Relaxed surfaces of NiIn2 (I4/mmm)

Miller indices refer to the conventional cell with roughly a = 4.4 Å, c = 12.0 Å. A slab's termination, or an adsorbate's site, needn't be the most stable one. Unless it was free, the lattice is the bulk crystal's, which may come from another functional.

A (101) slab (8 In and 4 Ni atoms), relaxed in RPBE with the first 6 atoms held:
12
Lattice="4.4721 0 0 -2.2361 6.6621 0 0 0 21.7123" pbc="T T F"
In 0 0.59 5.712
In 0 3.714 6.981
Ni 2.236 5.264 7.595
In 2.236 0 8.026
Ni 0 1.392 8.522
In 2.236 2.956 9.08
In 2.236 5.88 10.161
In 0 2.272 11.152
Ni 2.236 3.809 11.86
Ni 2.236 6.465 12.634
In 0 4.948 12.763
In 2.236 1.353 13.037

A (101) slab with H added as an adsorbate (1 H, 16 In and 8 Ni atoms), relaxed in RPBE with the first 12 atoms held:
25
Lattice="2.2361 6.6621 0 -8.9443 0 0 0 0 21.7123" pbc="T T F"
In -4.472 0.59 5.712
In 0 0.59 5.712
In -4.472 3.714 6.981
In 0 3.714 6.981
Ni -6.708 5.264 7.595
Ni -2.236 5.264 7.595
In -6.708 0 8.026
In -2.236 0 8.026
Ni -4.472 1.392 8.522
Ni 0 1.392 8.522
In -6.708 2.956 9.08
In -2.236 2.956 9.08
In -6.708 5.894 10.149
In -2.242 5.867 10.156
In -4.443 2.26 11.152
In -0.026 2.275 11.156
Ni -6.705 3.739 11.783
Ni -2.243 3.835 11.989
In 0.112 4.975 12.646
Ni -6.709 6.55 12.621
In -4.584 4.971 12.656
Ni -2.233 6.37 12.668
In -6.678 1.345 13.033
In -2.26 1.334 13.064
H -2.222 4.83 13.301

A (101) slab with H added as an adsorbate (1 H, 16 In and 8 Ni atoms), relaxed in RPBE with the first 12 atoms held:
25
Lattice="2.2361 6.6621 0 -8.9443 0 0 0 0 21.7123" pbc="T T F"
In -4.472 0.59 5.712
In 0 0.59 5.712
In -4.472 3.714 6.981
In 0 3.714 6.981
Ni -6.708 5.264 7.595
Ni -2.236 5.264 7.595
In -6.708 0 8.026
In -2.236 0 8.026
Ni -4.472 1.392 8.522
Ni 0 1.392 8.522
In -6.708 2.956 9.08
In -2.236 2.956 9.08
In -6.726 5.895 10.192
In -2.225 5.871 10.17
In -4.483 2.289 11.108
In 0.008 2.314 11.1
Ni -6.724 3.816 11.886
Ni -2.229 3.761 11.859
Ni -6.706 6.431 12.744
Ni -2.246 6.431 12.654
In -4.459 4.903 12.778
In -0.023 4.906 12.805
In -6.688 1.336 13.023
In -2.255 1.328 13.018
H 0.006 0.799 13.883

A (101) slab with H added as an adsorbate (1 H, 16 In and 8 Ni atoms), relaxed in RPBE with the first 12 atoms held:
25
Lattice="2.2361 6.6621 0 -8.9443 0 0 0 0 21.7123" pbc="T T F"
In -6.708 1.325 6.156
In -2.236 1.325 6.156
In -4.472 4.918 6.48
In 0 4.918 6.48
Ni -6.708 6.43 6.585
Ni -2.236 6.43 6.585
Ni -6.708 3.786 7.378
Ni -2.236 3.786 7.378
In -4.472 2.205 8.026
In 0 2.205 8.026
In -6.708 5.912 9.08
In -2.236 5.912 9.08
In -6.71 2.915 10.019
In -2.231 2.927 10.055
Ni -0.008 1.431 10.718
Ni -4.463 1.374 10.756
In -6.722 0.084 11.3
In -2.222 0.064 11.283
Ni -6.707 5.281 11.61
Ni -2.241 5.296 11.682
In -4.526 3.715 12.144
In 0.07 3.694 12.207
H -2.187 4.397 12.919
In -0.003 0.467 13.629
In -4.467 0.589 13.635

A (101) slab with CO added as an adsorbate (1 C, 16 In, 8 Ni and 1 O atoms), relaxed in RPBE with the first 12 atoms held:
26
Lattice="2.2361 6.6621 0 -8.9443 0 0 0 0 21.7123" pbc="T T F"
In -4.472 0.59 5.712
In 0 0.59 5.712
In -4.472 3.714 6.981
In 0 3.714 6.981
Ni -6.708 5.264 7.595
Ni -2.236 5.264 7.595
In -6.708 0 8.026
In -2.236 0 8.026
Ni -4.472 1.392 8.522
Ni 0 1.392 8.522
In -6.708 2.956 9.08
In -2.236 2.956 9.08
In -2.243 5.874 10.148
In -6.708 5.923 10.24
In -4.477 2.31 11.055
In 0.006 2.272 11.135
Ni -6.713 3.778 11.815
Ni -2.232 3.771 11.83
Ni -2.236 6.408 12.627
In -4.448 4.893 12.733
In -0.026 4.895 12.741
Ni -6.71 6.388 12.925
In -6.61 1.343 12.969
In -2.33 1.342 12.955
C -6.708 6.623 14.677
O 0.002 0.058 15.839

A (101) slab with CO added as an adsorbate (1 C, 16 In, 8 Ni and 1 O atoms), relaxed in RPBE with the first 12 atoms held:
26
Lattice="2.2361 6.6621 0 -8.9443 0 0 0 0 21.7123" pbc="T T F"
In -6.708 1.325 6.156
In -2.236 1.325 6.156
In -4.472 4.918 6.48
In 0 4.918 6.48
Ni -6.708 6.43 6.585
Ni -2.236 6.43 6.585
Ni -6.708 3.786 7.378
Ni -2.236 3.786 7.378
In -4.472 2.205 8.026
In 0 2.205 8.026
In -6.708 5.912 9.08
In -2.236 5.912 9.08
In -2.246 2.928 9.952
In -6.687 3.019 10.143
Ni -0.003 1.405 10.735
Ni -4.482 1.456 10.727
In -4.47 6.649 11.002
In -2.238 0.226 11.499
Ni -2.227 5.402 11.609
Ni -6.726 5.44 11.894
In -0.188 3.815 12.023
In -4.234 3.71 12.207
In -4.867 0.668 13.526
In -8.114 1.249 13.457
C -6.728 4.964 13.598
O -6.773 4.668 14.731
